Relaxed surfaces of MnSeGa15As15 (R3m)

Miller indices refer to the conventional cell with roughly a = 16.1 Å, c = 9.8 Å. A slab's termination, or an adsorbate's site, needn't be the most stable one. Unless it was free, the lattice is the bulk crystal's, which may come from another functional.

A (10-11) slab (60 As, 60 Ga, 4 Mn and 4 Se atoms), relaxed in r2SCAN with the first 64 atoms held:
128
Lattice="9.8418 0 0 3.2768 18.5565 0 0 0 28.4627" pbc="T T F"
Ga 3.305 1.145 11.23
As 0.835 1.181 11.232
Ga 9.819 3.498 11.23
Ga 9.864 10.423 11.23
As 7.394 10.459 11.232
Ga 6.536 12.776 11.23
As 7.368 3.484 11.254
As 4.11 5.814 11.271
Ga 6.538 5.808 11.288
Ga 3.294 8.101 11.288
As 10.669 8.108 11.254
As 4.086 12.762 11.254
Ga 3.256 15.086 11.288
As 10.669 15.092 11.271
As 7.386 17.387 11.254
Ga 9.854 17.379 11.288
As 4.11 2.34 13.236
As 0.835 4.656 13.236
Ga 6.535 9.244 13.161
As 10.67 11.618 13.236
As 7.394 13.934 13.236
Ga 13.095 18.523 13.161
As 7.372 0.015 13.29
Ga 6.568 2.329 13.255
Ga 3.305 4.675 13.267
As 7.397 6.955 13.29
Ga 9.847 6.969 13.255
As 4.089 9.293 13.29
Ga 3.286 11.608 13.255
Ga 9.864 13.954 13.267
As 4.115 16.233 13.29
Ga 6.565 16.248 13.255
Se 0.864 1.223 15.173
Se 7.424 10.501 15.173
Ga 3.396 1.176 15.254
As 7.372 3.457 15.276
Ga 9.818 3.593 15.254
As 4.11 5.813 15.283
Ga 6.577 5.787 15.306
Ga 3.262 8.13 15.306
As 10.642 8.103 15.276
Ga 9.955 10.454 15.254
As 4.089 12.735 15.276
Ga 6.535 12.872 15.254
Ga 3.294 15.065 15.306
As 10.669 15.091 15.283
As 7.36 17.381 15.276
Ga 9.821 17.408 15.306
Mn 0.015 0.022 17.254
As 7.365 0.008 17.278
As 4.083 2.333 17.301
Ga 6.544 2.293 17.292
As 0.838 4.627 17.301
Ga 3.288 4.651 17.27
As 7.393 6.946 17.278
Ga 9.821 6.935 17.292
As 4.083 9.286 17.278
Mn 6.575 9.3 17.254
Ga 3.262 11.571 17.292
As 10.642 11.612 17.301
As 7.397 13.906 17.301
Ga 9.847 13.929 17.27
As 4.11 16.224 17.278
Ga 6.538 16.213 17.292
As 0.726 1.027 7.015
As 7.237 3.318 7.012
Se 4.169 5.898 6.982
As 10.556 7.929 7.012
As 7.286 10.306 7.015
As 3.954 12.596 7.012
Se 10.728 15.176 6.982
As 7.274 17.207 7.012
Ga 3.067 0.806 7.691
Ga 9.579 3.161 7.691
Ga 6.469 5.485 7.719
Ga 3.013 7.928 7.719
Ga 9.627 10.085 7.691
Ga 6.296 12.439 7.691
Ga 3.186 14.763 7.719
Ga 9.572 17.206 7.719
Mn 3.335 4.718 9.124
Mn 9.894 13.996 9.124
Ga 0.04 0.056 9.169
As 4.105 2.335 9.225
Ga 6.544 2.337 9.208
As 0.832 4.649 9.225
Ga 9.862 6.949 9.208
Ga 6.599 9.335 9.169
Ga 3.262 11.616 9.208
As 10.664 11.613 9.225
As 7.391 13.927 9.225
Ga 6.58 16.227 9.208
As 7.427 0.038 9.305
As 7.4 7.014 9.304
As 4.145 9.316 9.305
As 4.117 16.293 9.304
As 0.863 1.221 19.28
As 7.404 3.497 19.267
As 4.126 5.837 19.256
Ga 6.597 5.822 19.331
As 10.669 8.146 19.267
Ga 3.287 8.162 19.331
As 7.422 10.499 19.28
As 4.121 12.776 19.267
Ga 3.315 15.1 19.331
As 10.685 15.115 19.256
As 7.387 17.425 19.267
Ga 9.846 17.44 19.331
Ga 3.295 1.193 19.397
Ga 9.867 3.505 19.397
Ga 9.854 10.472 19.397
Ga 6.585 12.783 19.397
Ga 6.354 1.991 20.842
Ga 3.064 4.335 20.832
Ga 9.6 6.654 20.842
Ga 6.351 8.983 20.8
Ga 3.071 11.269 20.842
Ga 9.624 13.613 20.832
Ga 6.317 15.932 20.842
Ga 12.91 18.261 20.8
As 4.041 2.217 21.517
As 10.585 4.549 21.517
As 7.274 6.838 21.481
As 4.021 9.138 21.481
As 10.6 11.496 21.517
As 7.302 13.827 21.517
As 3.991 16.117 21.481
As 10.58 18.416 21.481

A (10-11) slab (60 As, 60 Ga, 4 Mn and 4 Se atoms), relaxed in r2SCAN with the first 64 atoms held:
128
Lattice="9.8418 0 0 3.2768 18.5565 0 0 0 28.4731" pbc="T T F"
Mn 0.015 0.022 11.233
Ga 3.288 4.651 11.25
Mn 6.575 9.3 11.233
Ga 9.847 13.929 11.25
As 7.365 0.008 11.257
As 4.083 2.333 11.28
Ga 6.544 2.293 11.271
As 0.838 4.627 11.28
As 7.393 6.946 11.257
Ga 9.821 6.935 11.271
As 4.083 9.286 11.257
Ga 3.262 11.571 11.271
As 10.642 11.612 11.28
As 7.397 13.906 11.28
As 4.11 16.224 11.257
Ga 6.538 16.213 11.271
As 4.118 5.824 13.244
Ga 6.588 5.788 13.242
Ga 3.259 8.141 13.242
Ga 3.305 15.066 13.242
As 10.677 15.103 13.244
Ga 9.819 17.419 13.242
As 0.833 1.179 13.283
Ga 3.262 1.172 13.3
As 7.392 3.473 13.266
Ga 9.859 3.466 13.3
As 10.651 8.127 13.266
As 7.393 10.457 13.283
Ga 9.821 10.451 13.3
Ga 6.577 12.744 13.3
As 4.11 12.752 13.266
As 7.368 17.405 13.266
As 7.4 0.02 15.248
Ga 3.259 4.609 15.173
As 7.393 6.983 15.248
As 4.118 9.299 15.248
Ga 9.818 13.888 15.173
As 4.11 16.261 15.248
Ga 0.028 0.04 15.279
As 4.121 2.32 15.302
Ga 6.57 2.334 15.267
As 10.654 4.658 15.302
Ga 9.851 6.973 15.267
Ga 6.588 9.318 15.279
Ga 3.288 11.612 15.267
As 10.68 11.598 15.302
As 7.372 13.937 15.302
Ga 6.568 16.251 15.267
Se 4.147 5.866 17.185
Se 10.706 15.144 17.185
As 0.833 1.178 17.295
Ga 3.3 1.152 17.319
As 7.365 3.468 17.288
Ga 9.827 3.495 17.319
Ga 6.678 5.819 17.266
As 10.654 8.1 17.288
Ga 3.259 8.237 17.266
Ga 9.859 10.43 17.319
As 7.392 10.456 17.295
As 4.083 12.746 17.288
Ga 6.544 12.773 17.319
Ga 3.396 15.097 17.266
As 7.372 17.379 17.288
Ga 9.818 17.515 17.266
As 4.034 2.221 7.019
As 10.59 4.544 7.019
As 7.3 6.822 7.047
As 3.997 9.157 7.047
As 10.594 11.5 7.019
As 7.308 13.822 7.019
As 4.017 16.1 7.047
As 10.556 18.435 7.047
Ga 6.365 2.022 7.683
Ga 3.081 4.358 7.699
Ga 9.626 6.675 7.683
Ga 6.301 8.912 7.687
Ga 3.082 11.301 7.683
Ga 9.64 13.636 7.699
Ga 6.343 15.953 7.683
Ga 12.86 18.191 7.687
Se 0.883 1.248 9.157
Ga 3.422 1.226 9.183
Ga 9.856 3.635 9.183
Ga 6.612 5.823 9.232
Ga 3.284 8.176 9.232
Se 7.442 10.527 9.157
Ga 9.982 10.504 9.183
Ga 6.573 12.913 9.183
Ga 3.33 15.101 9.232
Ga 9.843 17.454 9.232
As 7.405 3.49 9.27
As 4.137 5.852 9.263
As 10.662 8.145 9.27
As 4.122 12.768 9.27
As 10.696 15.13 9.263
As 7.379 17.423 9.27
As 7.412 0.003 19.283
As 4.116 2.37 19.279
As 0.862 4.671 19.279
As 7.372 6.989 19.283
As 4.129 9.281 19.283
As 10.675 11.648 19.279
As 7.421 13.949 19.279
As 4.09 16.267 19.283
Ga 0.028 0.04 19.354
Ga 6.555 2.315 19.373
Ga 9.838 6.952 19.373
Ga 6.587 9.318 19.354
Ga 3.272 11.594 19.373
Ga 6.556 16.23 19.373
Mn 3.371 4.768 19.472
Mn 9.93 14.046 19.472
Ga 3.068 0.824 20.809
Ga 9.596 3.167 20.809
Ga 9.627 10.102 20.809
Ga 6.313 12.445 20.809
Ga 6.301 5.485 20.883
Ga 3.07 7.769 20.883
Ga 3.018 14.763 20.883
Ga 9.629 17.048 20.883
As 0.737 1.042 21.485
As 7.279 3.34 21.496
As 10.562 7.976 21.496
As 7.296 10.32 21.485
As 3.996 12.618 21.496
As 7.28 17.254 21.496
As 4.078 5.769 21.702
As 10.638 15.047 21.702

A (11-20) slab (30 As, 30 Ga, 2 Mn and 2 Se atoms), relaxed in r2SCAN with the first 32 atoms held:
64
Lattice="9.8418 0 0 3.2768 9.2742 0 0 0 28.3662" pbc="T T F"
As 10.663 9.266 11.145
As 0.832 2.289 11.152
Ga 3.282 2.326 11.158
As 4.104 4.629 11.171
Ga 6.571 4.595 11.16
As 7.392 6.926 11.164
Ga 9.841 6.964 11.159
Ga 3.289 9.233 11.156
Ga 6.582 1.169 13.138
Ga 9.815 3.449 13.147
As 7.387 3.467 13.149
Ga 6.53 8.182 13.082
As 4.112 1.186 13.171
Ga 3.256 5.767 13.19
As 10.636 5.779 13.151
As 4.084 8.095 13.189
Ga 0.003 0.007 15.176
As 7.387 0.029 15.176
Ga 3.254 2.345 15.176
As 10.645 2.318 15.176
As 4.077 4.637 15.176
Mn 6.569 4.664 15.176
Ga 9.949 6.974 15.176
Se 7.418 7.067 15.176
As 4.112 1.186 17.182
Ga 6.582 1.169 17.214
Ga 9.815 3.449 17.206
As 7.387 3.467 17.203
Ga 3.256 5.767 17.163
As 10.636 5.779 17.202
As 4.084 8.095 17.163
Ga 6.53 8.182 17.27
As 7.155 0.149 6.844
As 4.023 4.806 6.942
As 7.252 7.077 6.943
Se 10.709 2.523 7.08
Mn 9.562 0.288 7.457
Ga 6.347 4.954 7.598
Ga 9.578 7.311 7.556
Ga 3.22 2.688 7.669
Ga 6.601 1.069 9.031
As 7.391 3.417 9.13
Ga 3.317 5.793 9.13
As 10.681 5.816 9.149
Ga 6.535 8.042 9.11
As 4.101 8.1 9.146
As 4.127 1.093 9.205
Ga 9.842 3.523 9.186
As 0.856 2.274 19.187
As 4.128 4.602 19.171
As 7.391 6.901 19.18
As 10.688 9.225 19.188
Ga 3.314 2.282 19.27
Ga 6.6 4.55 19.266
Ga 9.855 6.915 19.265
Ga 3.312 9.226 19.252
Ga 3.054 6.097 20.737
Ga 6.355 1.462 20.76
Ga 9.616 3.77 20.753
Ga 6.333 8.421 20.754
As 4.027 1.269 21.414
As 7.299 3.586 21.447
As 10.571 5.902 21.404
As 4.007 8.225 21.408

A (41-50) slab (60 As, 60 Ga, 4 Mn and 4 Se atoms), relaxed in r2SCAN with the first 49 atoms held:
128
Lattice="9.8361 0 0 3.2787 24.5515 0 0 0 27.2051" pbc="T T F"
As 7.401 1.325 11.677
Ga 9.871 1.322 11.673
Ga 3.262 7.485 11.687
As 10.664 7.473 11.691
As 4.106 13.587 11.718
Ga 6.541 13.585 11.73
As 7.401 19.71 11.71
Ga 9.871 19.706 11.708
As 4.104 17.526 12.447
Se 7.259 5.261 12.457
Mn 9.807 5.261 12.457
Ga 3.314 11.419 12.472
As 10.679 11.42 12.467
Ga 6.549 17.537 12.457
As 7.401 23.688 12.476
Ga 9.871 23.692 12.475
Ga 6.504 21.501 13.12
Ga 6.504 2.976 13.248
As 4.069 3.073 13.215
As 7.401 9.205 13.193
Ga 9.871 9.21 13.191
Ga 3.314 15.32 13.223
As 10.679 15.322 13.218
As 4.069 21.482 13.22
As 0.826 0.891 13.971
Ga 3.27 0.876 13.976
As 4.069 7.012 13.973
Ga 6.504 7.089 14.04
As 7.383 13.15 13.99
Ga 9.828 13.153 13.975
Ga 3.262 19.265 13.954
As 10.664 19.275 13.962
As 4.122 10.941 14.748
Ga 6.593 10.938 14.745
As 7.401 17.108 14.714
Ga 9.871 17.105 14.711
Ga 3.262 23.268 14.724
As 10.664 23.256 14.728
As 0.828 4.819 14.755
Ga 3.262 4.816 14.768
As 7.401 2.651 15.505
Ga 9.871 2.651 15.509
Ga 3.27 8.769 15.495
As 10.662 8.757 15.485
As 4.122 14.919 15.513
Ga 6.593 14.924 15.512
Se 7.259 21.044 15.494
Mn 9.807 21.044 15.494
Ga 3.225 12.733 16.158
As 10.445 20.678 6.897
As 3.926 12.194 7.497
As 7.203 0.045 7.653
As 7.29 18.526 7.681
Ga 12.449 20.438 7.967
Ga 9.586 18.843 8.247
As 7.212 4.019 8.447
As 10.55 10.2 8.393
As 4.042 16.317 8.351
As 7.285 22.476 8.444
Ga 9.282 0.692 8.552
Ga 9.719 22.513 8.649
Ga 5.856 12.022 8.675
Ga 6.303 16.741 8.948
Ga 3.032 10.485 8.976
Ga 9.312 3.12 9.06
As 3.992 1.823 9.203
As 7.301 7.937 9.164
Ga 6.415 1.801 9.284
Mn 3.319 14.084 9.313
Se 10.571 14.079 9.311
Ga 6.739 20.316 9.337
As 4.205 20.148 9.631
Ga 9.591 8.405 9.739
Ga 6.394 5.739 9.983
As 3.951 5.832 10.01
Ga 9.985 11.856 10.108
Ga 3.361 17.827 10.11
Ga 6.685 24.195 10.091
As 10.71 17.927 10.19
As 4.161 24.096 10.186
As 7.474 11.785 10.346
Ga 3.383 3.563 10.778
Ga 6.593 9.479 10.874
As 7.381 15.763 10.939
Ga 9.834 15.752 10.936
As 10.614 21.921 10.928
As 0.894 3.513 10.984
As 4.134 9.665 10.974
Ga 3.219 22.008 10.972
As 4.078 18.845 16.179
Ga 6.501 18.795 16.19
As 4.181 0.372 16.256
Ga 6.676 0.447 16.277
As 7.408 6.492 16.274
Ga 9.896 6.54 16.337
As 10.596 12.785 16.268
Ga 9.626 10.614 16.567
As 10.781 16.554 16.988
Ga 6.659 4.302 17.146
As 4.166 4.37 17.09
As 7.293 10.489 17.131
Ga 3.416 16.685 17.101
As 4.089 22.71 17.056
Ga 6.522 22.86 17.177
Ga 6.219 8.306 17.285
Ga 3.148 2.219 17.359
As 7.333 14.472 17.85
As 0.807 2.131 17.894
As 3.932 8.513 17.935
Ga 3.428 20.461 17.875
As 10.806 20.65 17.863
Ga 3.031 6.283 18.038
Ga 9.829 14.462 17.98
Ga 9.87 18.502 17.969
Ga 12.777 24.527 18.132
Mn 5.949 12.384 18.161
As 7.54 18.423 18.443
Se 3.612 12.503 18.525
As 7.204 0.201 18.732
As 10.566 6.364 18.738
Ga 9.594 4.176 18.774
Ga 6.26 16.396 18.753
Ga 9.579 22.484 18.791
As 7.351 3.766 19.42
Ga 6.36 20.242 19.444
As 4.08 16.948 19.529
As 7.252 22.477 19.491
As 4.167 19.433 20.009

A (10-10) slab (60 As, 60 Ga, 4 Mn and 4 Se atoms), relaxed in r2SCAN with the first 64 atoms held:
128
Lattice="9.8361 0 0 0 16.0727 0 0 0 31.715" pbc="T T F"
As 4.106 2.027 11.801
Ga 6.541 2.038 11.807
As 4.122 6.049 11.784
Ga 6.593 6.05 11.78
As 4.122 10.023 11.784
Ga 6.593 10.023 11.78
As 4.106 14.046 11.801
Ga 6.541 14.035 11.807
As 7.348 0 12.946
As 7.385 8.036 12.93
Ga 9.819 8.036 12.917
Ga 9.782 0 13.048
As 7.383 4.031 12.958
Ga 9.828 4.018 12.95
As 7.383 12.042 12.958
Ga 9.828 12.055 12.95
As 0.843 2.026 14.094
Ga 3.314 2.03 14.096
Ga 3.225 5.942 14.062
As 0.791 6.031 14.113
As 0.791 10.042 14.113
Ga 3.225 10.13 14.062
As 0.843 14.047 14.094
Ga 3.314 14.043 14.096
As 4.104 0 15.256
Ga 6.549 0 15.271
As 4.122 4.024 15.293
Ga 6.593 4.02 15.295
Se 3.98 8.036 15.27
Mn 6.529 8.036 15.27
As 4.122 12.049 15.293
Ga 6.593 12.053 15.295
Ga 0.035 1.986 16.42
As 7.401 1.987 16.424
As 7.385 6.009 16.441
Ga 9.819 5.998 16.447
As 7.385 10.063 16.441
Ga 9.819 10.074 16.447
Ga 0.035 14.086 16.42
As 7.401 14.086 16.424
As 0.828 0 17.57
Ga 3.262 0 17.557
As 0.826 4.005 17.598
Ga 3.27 4.019 17.59
As 0.791 8.036 17.586
As 0.826 12.067 17.598
Ga 3.27 12.054 17.59
Ga 3.225 8.036 17.688
Ga 6.504 2.094 18.701
As 4.122 6.011 18.734
Ga 6.593 6.007 18.736
As 4.122 10.062 18.734
Ga 6.593 10.066 18.736
Ga 6.504 13.979 18.701
As 4.069 2.006 18.752
As 4.069 14.067 18.752
Se 7.259 0 19.91
Mn 9.807 0 19.91
Ga 0.035 4.016 19.935
As 7.401 4.012 19.933
As 7.383 8.036 19.895
Ga 9.828 8.036 19.911
Ga 0.035 12.056 19.935
As 7.401 12.06 19.933
As 0.675 6.773 7.088
As 0.675 9.299 7.088
As 0.688 1.256 7.17
As 0.688 14.817 7.17
Ga 6.726 4 7.486
Ga 6.726 12.072 7.486
Ga 2.862 6.091 7.746
Ga 2.862 9.982 7.746
Ga 2.907 1.931 7.776
Ga 2.907 14.142 7.776
As 4.316 0 8.089
As 4.046 4.029 8.27
As 4.046 12.044 8.27
As 4.21 8.036 8.356
Ga 6.578 0 8.926
Ga 6.592 8.036 8.931
Ga 9.782 1.976 9.441
As 7.362 5.845 9.407
Ga 9.82 6.115 9.432
Ga 9.82 9.957 9.432
As 7.362 10.227 9.407
Ga 9.782 14.097 9.441
As 7.338 2.183 9.458
As 7.338 13.889 9.458
Mn 3.349 0 10.524
As 0.811 4.027 10.576
As 0.811 12.045 10.576
Ga 3.278 4.023 10.652
As 0.823 8.036 10.692
Ga 3.26 8.036 10.684
Ga 3.278 12.049 10.652
Se 0.78 0 10.756
Ga 3.194 2.039 21.031
Ga 3.352 6.123 21.035
Ga 3.352 9.95 21.035
Ga 3.194 14.033 21.031
As 0.771 2.033 21.155
As 0.82 6.057 21.161
As 0.82 10.015 21.161
As 0.771 14.04 21.155
As 4.206 0 22.105
As 4.225 4.032 22.103
As 4.225 12.04 22.103
As 4.214 8.036 22.324
Ga 6.745 8.036 22.29
Ga 6.802 4.018 22.352
Ga 6.802 12.055 22.352
Ga 6.781 0 22.483
Mn 1.785 8.036 22.665
Ga 9.747 2.056 23.491
Ga 9.747 14.017 23.491
As 7.181 6.036 23.644
Ga 9.575 5.996 23.552
As 7.181 10.037 23.644
Ga 9.575 10.077 23.552
As 7.305 2.037 23.685
Ga 2.556 4.129 23.735
Ga 2.556 11.943 23.735
As 7.305 14.036 23.685
Ga 2.556 0 23.752
Se 0.584 8.036 24.76
As 0.593 0 24.876
As 0.617 4.065 24.927
As 0.617 12.008 24.927

A (11-20) slab (60 As, 60 Ga, 4 Mn and 4 Se atoms), relaxed in r2SCAN:
128
Lattice="9.8361 0 0 3.2787 18.5592 0 0 0 30.3527" pbc="T T F"
As 9.116 16.511 6.807
As 5.828 11.788 6.949
As 9.137 9.166 6.972
Se 2.592 13.915 7.081
Ga 6.952 9.708 7.466
Mn 9.968 14.222 7.477
Ga 3.579 11.791 7.705
Ga 7.241 15.773 7.826
As 12.287 17.524 8.819
As 5.762 1.252 8.891
As 2.482 3.551 8.927
As 9.119 5.864 8.874
As 5.758 8.097 9.021
Ga 9.612 10.343 8.971
Ga 9.823 17.479 9.101
As 2.306 10.403 9.196
Ga 6.513 12.651 9.183
As 8.957 12.716 9.184
Ga 3.102 15.225 9.153
As 5.617 14.975 9.325
Ga 3.474 1.44 9.581
Ga 10.002 3.718 9.628
Ga 6.838 5.955 9.583
Ga 3.432 8.305 9.586
Ga 6.479 2.209 11.019
Ga 9.718 6.926 11.04
Ga 12.964 18.394 10.998
Ga 3.21 4.553 11.05
As 8.961 9.258 11.133
As 12.23 13.888 11.133
As 8.997 16.212 11.11
As 8.938 2.199 11.169
As 5.677 4.551 11.166
As 2.355 6.877 11.187
Ga 6.499 9.217 11.185
As 5.674 11.54 11.202
Ga 3.22 11.583 11.214
Ga 9.749 13.867 11.186
Ga 6.569 16.235 11.249
As 5.628 18.499 11.152
As 5.714 1.126 13.126
Ga 3.272 1.158 13.089
As 2.39 3.452 13.134
As 8.954 5.776 13.097
Ga 9.821 10.441 13.09
Ga 3.18 15.063 13.143
Ga 9.812 17.356 13.112
As 12.248 17.361 13.104
Ga 9.744 3.43 13.17
Ga 6.483 5.755 13.172
Ga 3.244 8.064 13.184
As 5.68 8.054 13.156
As 2.425 10.396 13.207
Ga 6.477 12.739 13.211
As 8.945 12.726 13.216
As 5.658 15.061 13.194
Ga 6.52 2.307 15.131
Ga 3.232 4.595 15.138
Ga 9.837 6.818 15.132
As 8.957 2.297 15.167
As 5.678 4.606 15.186
As 2.435 6.921 15.2
Mn 6.521 9.229 15.202
Se 9.071 9.232 15.176
Ga 3.242 11.586 15.221
As 5.679 11.577 15.186
Ga 9.79 13.874 15.215
As 12.235 13.885 15.166
Ga 6.558 16.097 15.221
As 8.993 16.2 15.152
Se 5.792 18.512 15.177
Mn 13.079 18.509 15.151
As 5.703 1.117 17.145
As 2.388 3.447 17.137
Ga 9.756 3.459 17.142
Ga 6.459 5.784 17.21
As 8.937 5.782 17.158
Ga 3.255 8.076 17.241
As 5.69 8.081 17.249
As 2.435 10.406 17.227
Ga 6.465 12.71 17.183
As 8.947 12.732 17.219
Ga 3.204 15.034 17.181
Ga 9.801 17.343 17.169
As 12.238 17.333 17.197
Ga 3.264 1.162 17.263
Ga 9.829 10.438 17.264
As 5.676 15.056 17.256
Ga 6.499 2.304 19.139
Ga 9.848 6.955 19.104
As 8.952 2.26 19.15
Ga 3.191 4.588 19.167
As 5.672 4.609 19.22
As 2.44 6.932 19.242
As 8.907 9.219 19.201
As 5.66 11.479 19.184
As 12.235 13.831 19.187
As 8.913 16.156 19.165
As 5.682 18.537 19.219
Ga 13.056 18.496 19.168
Ga 3.201 11.489 19.334
Ga 9.767 13.833 19.302
Ga 6.439 16.206 19.312
Ga 6.406 9.114 19.355
Ga 6.724 12.998 20.725
Ga 10.031 10.719 20.772
Ga 3.559 15.235 20.77
Ga 9.989 17.585 20.767
As 8.895 5.696 21.027
As 5.585 1.123 21.157
As 2.4 3.436 21.169
Ga 9.792 3.371 21.17
Ga 6.381 5.946 21.199
Ga 3.266 8.2 21.252
As 12.316 17.377 21.332
Ga 3.054 1.063 21.382
As 9.039 12.831 21.425
As 5.73 8.244 21.533
As 2.484 10.532 21.462
As 5.84 15.143 21.479
Ga 10.519 6.493 22.527
Ga 6.858 2.512 22.648
Ga 0.394 0.428 22.887
Mn 3.411 4.942 22.876
Se 5.871 4.636 23.272
As 9.107 2.508 23.404
As 5.859 18.445 23.38
As 2.559 7.232 23.545
